Relaxed structures from a DFT study of an S vacancy near the interface of amorphous HfO2 on monolayer MoS2

They can include metastable forms and reference structures, such as a clean host or a free molecule. Learned potentials proposed many of the starting structures, and made any amorphous part.

A periodic cell (H8Hf46Mo16O96S31, charge +2), relaxed in r2SCAN+rVV10:
197
Lattice="12.6898 0 0 0 10.9897 0 0 0 19.6023" pbc="T T T"
S 7.742 1.277 1.495
S 10.967 1.285 1.521
S 6.141 4.044 1.513
S 9.366 4.029 1.49
S 12.599 4.094 1.546
S 7.745 6.789 1.501
S 11.043 6.775 1.51
S 9.385 9.533 1.528
S 12.602 9.451 1.528
S 1.436 1.302 1.554
S 4.559 1.285 1.553
S 2.959 4.106 1.605
S 4.478 6.794 1.605
S 2.986 9.472 1.586
S 6.141 9.514 1.569
Mo 9.35 0.383 3.047
Mo 7.757 3.127 3.029
Mo 9.361 5.871 3.022
Mo 12.537 0.35 3.074
Mo 2.991 0.366 3.121
Mo 6.168 0.372 3.087
Mo 1.418 3.138 3.137
Mo 4.58 3.127 3.102
Mo 10.957 3.138 3.054
Mo 6.165 5.87 3.072
Mo 12.585 5.891 3.122
Mo 1.43 8.544 3.14
Mo 4.563 8.599 3.15
Mo 7.765 8.609 3.065
Mo 10.993 8.589 3.058
Mo 2.964 5.884 3.188
S 1.394 1.275 4.649
S 7.77 1.308 4.604
S 10.924 1.298 4.6
S 6.203 4.039 4.615
S 9.35 4.049 4.581
S 7.783 6.774 4.599
S 10.937 6.753 4.606
S 9.38 9.515 4.572
S 12.553 9.507 4.636
S 4.591 1.291 4.653
S 3.025 4.042 4.71
S 12.5 4.07 4.658
S 1.41 6.775 4.732
S 4.607 6.753 4.697
S 2.973 9.514 4.694
S 6.201 9.529 4.656
H 9.052 10.11 6.701
O 2.432 2.045 7.167
H 9.03 3.439 7.165
H 11.104 7.455 7.16
O 11.847 10.67 7.226
O 12.036 2.589 7.277
O 9.107 10.836 7.332
H 6.274 5.465 7.417
O 12.043 7.537 7.37
O 6.69 6.342 7.51
Hf 10.694 1.214 7.574
O 1.554 4.792 7.576
O 3.595 6.666 7.578
O 5.289 3.914 7.747
O 4.266 9.831 7.799
O 8.935 2.824 7.911
O 1.861 9.812 7.936
O 5.126 1.125 8.236
Hf 3.561 4.773 8.248
Hf 3.056 0.544 8.308
Hf 0.997 2.884 8.319
O 10.98 5.005 8.33
Hf 12.615 9.315 8.403
O 7.527 9.01 8.463
Hf 6.547 2.623 8.649
Hf 0.065 5.849 8.559
Hf 3.215 8.252 8.62
Hf 5.939 10.244 8.837
O 1.252 7.548 9.028
O 7.461 0.711 9.234
Hf 7.165 7.075 9.244
O 0.99 1.144 9.274
O 9.077 6.46 9.412
O 10.66 8.875 9.394
Hf 9.056 10.089 9.411
O 10.458 0.726 9.456
O 2.937 3.22 9.528
O 7.434 4.433 9.536
Hf 9.568 4.427 9.611
O 5.253 8.113 9.553
O 0.559 4.285 9.884
O 3.657 5.587 10.123
O 3.119 0.206 10.305
O 0.402 9.733 10.347
O 12.155 6.574 10.433
O 5.903 2.576 10.508
O 11.092 3.217 10.568
O 3.014 8.315 10.752
O 8.403 8.573 10.841
O 5.748 10.611 10.767
Hf 10.175 7.382 10.936
O 8.522 2.692 11.003
O 6.46 6.259 11.073
Hf 1.117 0.552 11.18
Hf 0.842 7.962 11.17
Hf 10.273 1.603 11.331
Hf 4.575 6.995 11.296
O 8.836 10.97 11.311
Hf 7.06 1.103 11.421
Hf 2.889 4.024 11.414
O 10.221 5.367 11.375
Hf 6.803 4.202 11.543
Hf 12.166 4.703 11.627
Hf 3.997 10.223 11.848
O 1.48 5.476 11.943
O 1.745 2.342 12.069
O 11.604 8.299 12.12
O 12.01 0.793 12.211
O 4.835 4.314 12.253
O 5.201 8.635 12.47
O 2.032 10.287 12.482
Hf 8.23 9.341 12.758
O 4.502 0.664 13.04
O 6.818 2.48 13.031
O 8.155 4.724 13.028
O 9.249 7.435 12.984
O 1.473 7.928 13.03
O 3.727 6.595 13.15
O 7.099 10.922 13.177
O 9.776 1.736 13.308
O 12.278 3.618 13.364
O 9.925 9.876 13.528
O 12.169 6.192 13.639
O 2.748 4.065 13.658
Hf 1.76 6.114 13.979
Hf 11.152 0.397 14.148
Hf 1.298 2.637 14.132
Hf 11.036 7.985 14.052
O 5.993 6.001 14.198
Hf 8.505 3.066 14.277
Hf 5.008 7.804 14.328
Hf 5.863 0.939 14.438
Hf 4.606 4.517 14.426
Hf 8.029 6.331 14.386
O 7.164 8.368 14.392
Hf 1.58 9.499 14.377
O 12.228 9.628 14.562
O 1.686 0.589 14.666
O 3.539 9.155 14.831
O 4.764 2.562 15.132
O 9.971 6.22 15.13
Hf 11.544 4.828 15.16
O 0.91 4.61 15.319
O 12.424 1.806 15.356
O 1.361 7.576 15.377
O 7.494 1.84 15.535
O 10.162 3.318 15.464
O 7.795 4.576 15.519
O 3.4 5.847 15.482
O 5.692 10.359 15.675
O 10.155 0.594 15.833
O 9.883 8.774 15.891
O 2.244 2.648 16.111
O 11.963 6.623 16.39
O 5.229 7.854 16.363
O 7.825 6.979 16.475
O 5.265 4.553 16.622
Hf 7.072 8.954 16.576
O 1.622 9.726 16.643
Hf 1.261 0.769 16.715
Hf 3.879 9.566 16.84
Hf 11.204 2.147 17.038
Hf 4.21 2.518 17.096
Hf 10.136 7.157 17.096
O 11.808 4.148 17.162
Hf 0.803 7.784 17.233
O 8.057 10.59 17.198
O 3.323 0.583 17.304
Hf 1.201 4.043 17.289
Hf 7.166 5.128 17.324
O 12.049 0.174 17.422
Hf 3.779 6.041 17.443
Hf 10.232 10.232 17.365
Hf 7.723 1.616 17.498
O 3.051 7.969 17.808
O 5.781 1.628 17.936
O 1.594 5.984 17.867
O 11.572 8.512 17.95
O 0.523 2.271 18.023
O 3.223 4.051 18.075
O 9.727 1.345 18.222
O 7.793 3.499 18.173
O 9.155 5.713 18.249
O 5.636 9.493 18.151
O 8.907 8.546 18.251
O 5.647 6.193 18.538
H 5.834 10.38 18.493
H 9.537 4.885 18.563
H 5.803 7.091 18.861
H 8.766 8.325 19.176

A periodic cell (H8Hf46Mo16O96S31, charge +3, net moment 1 μB), relaxed in r2SCAN+rVV10:
197
Lattice="12.6898 0 0 0 10.9897 0 0 0 19.6023" pbc="T T T"
S 1.417 1.346 1.535
S 4.545 1.33 1.539
S 7.727 1.322 1.489
S 10.944 1.332 1.516
S 6.127 4.087 1.503
S 9.345 4.072 1.485
S 12.576 4.137 1.533
S 7.728 6.834 1.492
S 11.021 6.819 1.499
S 12.58 9.497 1.512
S 9.364 9.583 1.516
S 2.943 4.151 1.587
S 4.465 6.839 1.59
S 2.969 9.517 1.567
S 6.125 9.562 1.557
Mo 9.333 0.428 3.043
Mo 7.738 3.171 3.023
Mo 10.938 3.183 3.044
Mo 9.342 5.915 3.013
Mo 10.973 8.635 3.043
Mo 2.975 0.41 3.101
Mo 6.15 0.416 3.077
Mo 12.518 0.396 3.056
Mo 1.4 3.183 3.116
Mo 4.561 3.171 3.085
Mo 6.147 5.915 3.059
Mo 12.563 5.935 3.107
Mo 1.411 8.593 3.119
Mo 4.544 8.645 3.132
Mo 7.747 8.655 3.053
Mo 2.949 5.928 3.167
S 1.376 1.32 4.627
S 4.569 1.336 4.637
S 10.912 1.345 4.598
S 7.751 1.351 4.598
S 6.18 4.084 4.604
S 9.332 4.093 4.576
S 12.486 4.115 4.644
S 7.763 6.819 4.587
S 10.92 6.8 4.594
S 6.18 9.572 4.642
S 9.361 9.557 4.561
S 12.535 9.552 4.619
S 3.006 4.087 4.691
S 1.393 6.823 4.709
S 4.585 6.798 4.681
S 2.954 9.56 4.675
H 9.048 10.155 6.676
H 11.09 7.479 7.149
O 2.425 2.039 7.182
H 8.967 3.472 7.23
O 11.903 10.767 7.246
O 9.132 10.848 7.341
H 6.292 5.452 7.43
O 12.025 7.541 7.383
O 11.917 2.781 7.456
O 6.724 6.318 7.538
Hf 10.686 1.253 7.598
O 1.582 4.811 7.592
O 3.626 6.643 7.608
O 5.303 3.898 7.78
O 4.284 9.822 7.789
O 1.872 9.798 7.933
O 8.879 2.838 7.962
O 5.135 1.111 8.245
Hf 3.064 0.532 8.302
Hf 3.589 4.762 8.288
O 10.873 5.021 8.279
Hf 1.016 2.888 8.351
Hf 12.615 9.345 8.386
Hf 0.134 5.885 8.547
O 7.552 8.982 8.462
Hf 3.242 8.251 8.606
Hf 6.542 2.591 8.669
Hf 5.958 10.214 8.831
O 1.27 7.525 9.01
O 7.467 0.685 9.242
O 0.973 1.139 9.278
Hf 7.204 7.038 9.27
O 9.174 6.396 9.35
O 10.681 8.876 9.386
Hf 9.066 10.071 9.402
O 10.45 0.723 9.46
O 5.291 8.094 9.539
O 2.876 3.235 9.564
O 7.417 4.464 9.604
Hf 9.487 4.34 9.737
O 0.453 4.309 9.821
O 3.73 5.536 10.171
O 3.123 0.209 10.301
O 0.412 9.728 10.327
O 12.166 6.572 10.418
O 5.909 2.554 10.531
O 11.078 3.192 10.601
O 3.026 8.307 10.719
O 8.428 8.517 10.823
O 5.754 10.584 10.761
Hf 10.211 7.372 10.943
O 8.539 2.683 10.985
O 6.479 6.265 11.12
Hf 1.13 0.547 11.183
Hf 0.848 7.971 11.165
Hf 4.594 7.018 11.29
O 8.84 10.934 11.311
Hf 7.062 1.066 11.431
Hf 10.292 1.555 11.356
O 10.223 5.358 11.398
Hf 2.949 3.99 11.478
Hf 6.783 4.181 11.604
Hf 12.171 4.691 11.649
O 1.495 5.399 11.931
Hf 4.006 10.234 11.858
O 1.763 2.319 12.082
O 11.619 8.287 12.121
O 12.022 0.76 12.218
O 4.861 4.238 12.325
O 5.188 8.638 12.485
O 2.035 10.255 12.469
Hf 8.242 9.302 12.76
O 4.528 0.68 13.026
O 6.853 2.44 13.04
O 8.172 4.69 13.041
O 9.267 7.408 12.987
O 1.484 7.893 13.012
O 3.735 6.564 13.122
O 7.104 10.88 13.178
O 9.777 1.698 13.315
O 12.281 3.58 13.364
O 9.931 9.843 13.535
O 12.17 6.15 13.602
O 2.765 4.034 13.692
Hf 1.778 6.085 13.975
Hf 1.305 2.606 14.148
Hf 11.045 7.949 14.073
Hf 11.159 0.363 14.168
O 5.998 5.966 14.205
Hf 8.518 3.036 14.305
Hf 5.005 7.767 14.331
Hf 8.032 6.305 14.393
O 7.167 8.335 14.384
Hf 1.591 9.47 14.373
Hf 5.883 0.912 14.452
Hf 4.622 4.48 14.481
O 12.238 9.595 14.566
O 1.691 0.559 14.667
O 3.55 9.139 14.828
O 9.97 6.178 15.128
O 4.776 2.518 15.165
Hf 11.552 4.799 15.152
O 0.917 4.588 15.317
O 12.428 1.776 15.366
O 1.385 7.55 15.36
O 10.174 3.288 15.472
O 7.786 4.546 15.528
O 3.419 5.849 15.479
O 7.502 1.807 15.553
O 5.702 10.339 15.686
O 10.159 0.563 15.843
O 9.889 8.742 15.893
O 2.244 2.618 16.122
O 11.965 6.638 16.322
O 5.236 7.831 16.359
O 7.832 6.952 16.476
O 5.262 4.53 16.635
Hf 7.078 8.928 16.58
O 1.626 9.697 16.634
Hf 1.258 0.739 16.721
Hf 3.885 9.539 16.843
Hf 11.208 2.126 17.05
Hf 4.207 2.476 17.123
Hf 10.143 7.125 17.095
O 11.809 4.143 17.16
Hf 0.807 7.764 17.218
O 8.064 10.56 17.212
O 3.32 0.551 17.321
Hf 1.201 4.02 17.292
Hf 7.17 5.105 17.336
O 12.054 0.143 17.432
Hf 10.238 10.203 17.377
Hf 7.724 1.585 17.522
Hf 3.779 6.02 17.452
O 3.056 7.945 17.808
O 1.588 5.965 17.856
O 5.783 1.598 17.962
O 0.513 2.251 18.025
O 11.583 8.467 17.954
O 3.219 4.029 18.08
O 9.733 1.318 18.232
O 7.796 3.474 18.18
O 5.645 9.449 18.155
O 9.157 5.687 18.251
O 8.923 8.513 18.255
O 5.647 6.178 18.539
H 5.847 10.327 18.515
H 9.539 4.859 18.568
H 5.803 7.08 18.854
H 8.778 8.275 19.175

A periodic cell (H8Hf46Mo16O96S31, charge +4), relaxed in r2SCAN+rVV10:
197
Lattice="12.6898 0 0 0 10.9897 0 0 0 19.6023" pbc="T T T"
S 7.734 1.268 1.497
S 10.958 1.278 1.521
S 6.137 4.036 1.517
S 9.357 4.02 1.49
S 12.588 4.085 1.545
S 7.738 6.782 1.504
S 11.032 6.769 1.509
S 9.379 9.524 1.528
S 12.596 9.453 1.529
S 1.433 1.302 1.559
S 4.557 1.279 1.558
S 2.962 4.099 1.61
S 4.479 6.785 1.611
S 2.983 9.474 1.593
S 6.133 9.505 1.575
Mo 9.344 0.374 3.046
Mo 7.752 3.119 3.03
Mo 10.95 3.13 3.05
Mo 9.354 5.863 3.02
Mo 12.529 0.348 3.072
Mo 2.989 0.364 3.125
Mo 6.163 0.364 3.092
Mo 1.413 3.136 3.14
Mo 4.577 3.118 3.106
Mo 6.164 5.861 3.075
Mo 12.566 5.879 3.118
Mo 1.424 8.558 3.143
Mo 7.76 8.601 3.067
Mo 10.988 8.583 3.059
Mo 2.973 5.872 3.193
Mo 4.558 8.591 3.157
S 1.386 1.273 4.649
S 7.767 1.3 4.605
S 10.916 1.293 4.597
S 6.201 4.029 4.619
S 9.345 4.04 4.58
S 10.928 6.745 4.604
S 7.782 6.765 4.601
S 9.375 9.509 4.573
S 12.544 9.509 4.636
S 4.588 1.285 4.659
S 3.023 4.034 4.713
S 12.491 4.063 4.655
S 4.609 6.743 4.702
S 1.403 6.771 4.708
S 2.97 9.513 4.698
S 6.198 9.521 4.66
H 9.017 10.119 6.7
H 11.098 7.488 7.13
O 2.455 2.079 7.169
H 9.008 3.455 7.178
O 11.835 10.699 7.21
O 11.996 2.616 7.259
O 9.094 10.839 7.334
O 12.034 7.559 7.359
H 6.253 5.455 7.453
O 6.691 6.323 7.539
Hf 10.662 1.23 7.566
O 1.544 4.823 7.591
O 3.595 6.672 7.602
O 5.275 3.924 7.787
O 4.266 9.851 7.79
O 8.922 2.837 7.924
O 1.857 9.834 7.923
O 5.122 1.139 8.248
Hf 3.052 0.558 8.302
Hf 0.977 2.89 8.269
Hf 3.554 4.789 8.278
O 10.979 5.022 8.351
Hf 12.605 9.35 8.385
O 7.531 9.015 8.465
Hf 0.072 5.9 8.55
Hf 3.212 8.283 8.607
Hf 6.542 2.621 8.658
Hf 5.94 10.251 8.833
O 1.244 7.579 9.021
O 7.46 0.714 9.244
O 0.983 1.163 9.252
Hf 7.173 7.092 9.258
O 9.095 6.45 9.395
O 10.666 8.876 9.393
Hf 9.059 10.09 9.409
O 10.453 0.734 9.452
O 5.261 8.131 9.542
O 2.843 3.261 9.559
O 7.443 4.433 9.56
Hf 9.552 4.414 9.645
O 0.469 4.267 9.841
O 3.706 5.558 10.165
O 3.115 0.233 10.305
O 0.389 9.77 10.33
O 12.181 6.582 10.447
O 5.907 2.579 10.522
O 11.095 3.218 10.587
O 3.012 8.336 10.727
O 8.409 8.56 10.838
O 5.737 10.616 10.764
Hf 10.191 7.39 10.939
O 8.535 2.699 11.011
O 6.461 6.265 11.082
Hf 1.126 0.578 11.161
Hf 0.838 8.013 11.159
Hf 10.277 1.591 11.338
Hf 4.581 7.037 11.279
O 8.84 10.963 11.314
Hf 7.059 1.09 11.424
O 10.226 5.377 11.38
Hf 2.957 4.007 11.478
Hf 6.809 4.201 11.569
Hf 12.167 4.711 11.654
O 1.495 5.401 11.931
Hf 3.996 10.247 11.858
O 1.762 2.341 12.088
O 11.609 8.31 12.125
O 12.018 0.792 12.211
O 4.873 4.256 12.316
O 5.185 8.65 12.482
O 2.015 10.28 12.469
Hf 8.233 9.328 12.764
O 6.845 2.458 13.043
O 8.171 4.711 13.037
O 9.26 7.428 12.987
O 1.491 7.905 13.01
O 4.498 0.679 13.053
O 3.736 6.575 13.118
O 7.09 10.9 13.171
O 9.786 1.716 13.319
O 12.274 3.611 13.378
O 9.928 9.867 13.541
O 12.178 6.175 13.618
O 2.769 4.056 13.691
Hf 1.782 6.103 13.973
Hf 11.18 0.372 14.129
Hf 1.301 2.642 14.134
Hf 11.039 7.969 14.061
O 6.005 5.984 14.208
Hf 8.51 3.045 14.282
Hf 5.002 7.779 14.327
Hf 5.876 0.925 14.45
Hf 8.036 6.32 14.388
O 7.163 8.352 14.388
Hf 1.589 9.477 14.365
Hf 4.632 4.495 14.463
O 12.238 9.606 14.563
O 1.661 0.583 14.658
O 3.546 9.155 14.83
O 9.976 6.2 15.13
O 4.78 2.539 15.162
Hf 11.556 4.825 15.16
O 12.422 1.795 15.346
O 0.923 4.608 15.325
O 1.377 7.565 15.365
O 10.177 3.301 15.475
O 7.803 4.554 15.528
O 3.429 5.871 15.472
O 7.513 1.817 15.552
O 5.704 10.355 15.692
O 10.195 0.572 15.846
O 9.867 8.759 15.895
O 2.242 2.633 16.12
O 11.962 6.641 16.361
O 5.237 7.847 16.359
O 7.833 6.96 16.473
O 5.267 4.543 16.635
Hf 7.079 8.935 16.574
O 1.623 9.718 16.634
Hf 1.288 0.759 16.714
Hf 3.895 9.554 16.844
Hf 11.203 2.147 17.049
Hf 4.216 2.506 17.118
Hf 10.13 7.135 17.097
O 11.815 4.15 17.166
Hf 0.808 7.781 17.223
O 8.071 10.579 17.202
O 3.328 0.57 17.308
Hf 1.204 4.036 17.297
Hf 7.169 5.12 17.335
O 12.041 0.164 17.384
Hf 3.783 6.04 17.446
Hf 10.206 10.197 17.375
Hf 7.718 1.605 17.522
O 3.052 7.963 17.804
O 1.591 5.98 17.852
O 11.563 8.508 17.948
O 5.781 1.62 17.967
O 0.511 2.241 18.017
O 3.219 4.048 18.077
O 9.734 1.343 18.224
O 7.793 3.489 18.183
O 5.652 9.459 18.158
O 9.155 5.699 18.256
O 8.897 8.523 18.25
O 5.649 6.194 18.538
H 5.853 10.333 18.528
H 9.536 4.876 18.586
H 5.805 7.095 18.855
H 8.748 8.302 19.174

A periodic cell (H8Hf46Mo16O96S31, charge -2, net moment 2 μB), relaxed in r2SCAN+rVV10:
197
Lattice="12.6898 0 0 0 10.9897 0 0 0 19.6023" pbc="T T T"
S 1.456 1.403 1.534
S 4.579 1.417 1.519
S 7.769 1.413 1.46
S 11.003 1.413 1.504
S 9.41 4.146 1.484
S 6.167 4.16 1.501
S 12.62 4.202 1.525
S 7.772 6.91 1.46
S 11.063 6.881 1.47
S 3.011 9.6 1.526
S 12.631 9.582 1.486
S 6.176 9.665 1.523
S 9.406 9.674 1.472
S 2.985 4.218 1.581
S 4.491 6.922 1.564
Mo 9.371 0.509 3.02
Mo 7.79 3.25 3.018
Mo 6.192 6.002 3.048
Mo 9.382 5.996 3.01
Mo 7.79 8.742 3.018
Mo 10.997 8.719 3.005
Mo 3.025 0.477 3.09
Mo 6.197 0.507 3.056
Mo 12.559 0.459 3.063
Mo 1.447 3.231 3.114
Mo 4.608 3.244 3.09
Mo 10.985 3.248 3.064
Mo 12.576 5.986 3.126
Mo 1.467 8.7 3.127
Mo 4.613 8.744 3.095
Mo 3.018 5.985 3.191
S 9.394 9.634 4.529
S 1.42 1.366 4.626
S 4.621 1.405 4.636
S 7.791 1.432 4.586
S 10.936 1.396 4.609
S 6.226 4.171 4.596
S 9.372 4.176 4.579
S 7.803 6.916 4.569
S 10.934 6.909 4.582
S 12.547 9.613 4.6
S 6.234 9.662 4.619
S 3.046 4.133 4.702
S 12.541 4.156 4.653
S 1.436 6.9 4.694
S 4.655 6.914 4.662
S 3.036 9.645 4.663
H 8.982 10.106 6.636
H 11.386 7.44 6.779
H 8.94 3.406 7.127
O 2.46 2.047 7.263
O 11.877 10.677 7.303
O 9.112 10.755 7.341
O 12.009 2.582 7.398
H 6.258 5.442 7.366
O 12.142 7.513 7.382
Hf 10.677 1.192 7.484
O 1.543 4.754 7.63
O 6.665 6.303 7.556
O 3.611 6.61 7.631
O 5.292 3.865 7.782
O 4.269 9.78 7.841
O 8.877 2.829 7.91
O 1.871 9.764 7.991
Hf 3.552 4.716 8.236
Hf 3.06 0.504 8.319
O 5.129 1.081 8.267
Hf 1.002 2.847 8.361
O 10.986 4.976 8.371
Hf 12.626 9.284 8.411
O 7.52 8.963 8.486
Hf 6.552 2.588 8.641
Hf 0.063 5.821 8.562
Hf 3.222 8.2 8.648
Hf 5.942 10.205 8.844
O 1.27 7.489 9.092
O 7.459 0.668 9.239
O 1.008 1.101 9.313
Hf 7.156 7.03 9.26
O 10.394 0.74 9.406
O 9.071 6.424 9.427
O 10.67 8.852 9.424
Hf 9.062 10.059 9.385
O 2.956 3.2 9.587
O 7.423 4.411 9.565
Hf 9.559 4.392 9.611
O 5.253 8.066 9.589
O 0.583 4.256 9.944
O 3.641 5.57 10.135
O 3.134 0.174 10.326
O 12.136 6.543 10.44
O 0.412 9.689 10.375
O 5.912 2.533 10.514
O 11.088 3.195 10.587
O 3.023 8.288 10.789
O 5.758 10.565 10.782
Hf 10.167 7.354 10.94
O 8.4 8.537 10.852
O 8.521 2.651 10.995
O 6.464 6.225 11.106
Hf 1.13 0.512 11.202
Hf 0.839 7.912 11.189
Hf 10.273 1.56 11.297
Hf 4.575 6.943 11.316
O 8.836 10.928 11.305
Hf 7.067 1.064 11.419
Hf 2.856 4.024 11.418
O 10.207 5.337 11.389
Hf 6.791 4.16 11.551
Hf 12.15 4.684 11.638
Hf 3.999 10.172 11.852
O 1.456 5.492 11.968
O 1.742 2.308 12.094
O 11.599 8.255 12.134
O 12.003 0.758 12.19
O 4.818 4.29 12.252
O 5.212 8.596 12.485
O 2.045 10.254 12.507
Hf 8.216 9.3 12.76
O 6.813 2.441 13.029
O 8.151 4.682 13.026
O 9.239 7.398 12.992
O 4.506 0.605 13.054
O 1.466 7.906 13.054
O 3.713 6.569 13.164
O 7.107 10.893 13.186
O 9.768 1.703 13.284
O 12.276 3.598 13.371
O 9.914 9.839 13.514
O 2.727 4.052 13.671
O 12.157 6.169 13.669
Hf 1.742 6.094 14.008
Hf 11.137 0.371 14.137
Hf 1.285 2.611 14.145
Hf 11.015 7.954 14.068
O 5.983 5.971 14.182
Hf 8.496 3.023 14.281
Hf 5.001 7.774 14.345
Hf 4.589 4.497 14.441
Hf 8.019 6.292 14.392
O 7.158 8.325 14.398
Hf 1.566 9.47 14.398
Hf 5.861 0.892 14.455
O 12.214 9.604 14.547
O 1.672 0.557 14.668
O 3.517 9.105 14.848
O 4.739 2.517 15.106
O 9.963 6.181 15.136
Hf 11.529 4.794 15.185
O 12.402 1.774 15.338
O 0.899 4.583 15.339
O 1.313 7.551 15.397
O 7.488 1.798 15.538
O 10.15 3.28 15.451
O 7.773 4.536 15.5
O 3.387 5.839 15.489
O 5.672 10.296 15.657
O 10.143 0.543 15.804
O 9.886 8.719 15.87
O 2.217 2.615 16.106
O 11.949 6.559 16.433
O 5.212 7.803 16.369
O 7.817 6.928 16.464
O 5.251 4.518 16.565
Hf 7.051 8.888 16.617
O 1.6 9.695 16.649
Hf 1.241 0.738 16.718
Hf 3.865 9.532 16.858
Hf 11.184 2.098 17.04
Hf 4.192 2.489 17.079
Hf 10.129 7.128 17.117
O 8.041 10.54 17.136
O 11.789 4.097 17.16
O 3.308 0.549 17.274
Hf 1.182 4.006 17.313
Hf 7.172 5.073 17.332
Hf 0.781 7.751 17.267
O 12.034 0.135 17.39
Hf 10.217 10.2 17.365
Hf 7.703 1.554 17.518
Hf 3.767 6.011 17.464
O 3.019 7.931 17.784
O 5.754 1.599 17.884
O 1.579 5.949 17.868
O 11.549 8.495 17.92
O 0.5 2.224 18
O 3.209 4.022 18.03
O 7.816 3.438 18.113
O 5.612 9.435 18.136
O 9.711 1.269 18.179
O 9.127 5.667 18.209
O 8.875 8.52 18.229
O 5.637 6.054 18.497
H 5.804 10.236 18.643
H 9.492 4.947 18.741
H 8.741 8.364 19.172
H 5.744 6.613 19.28
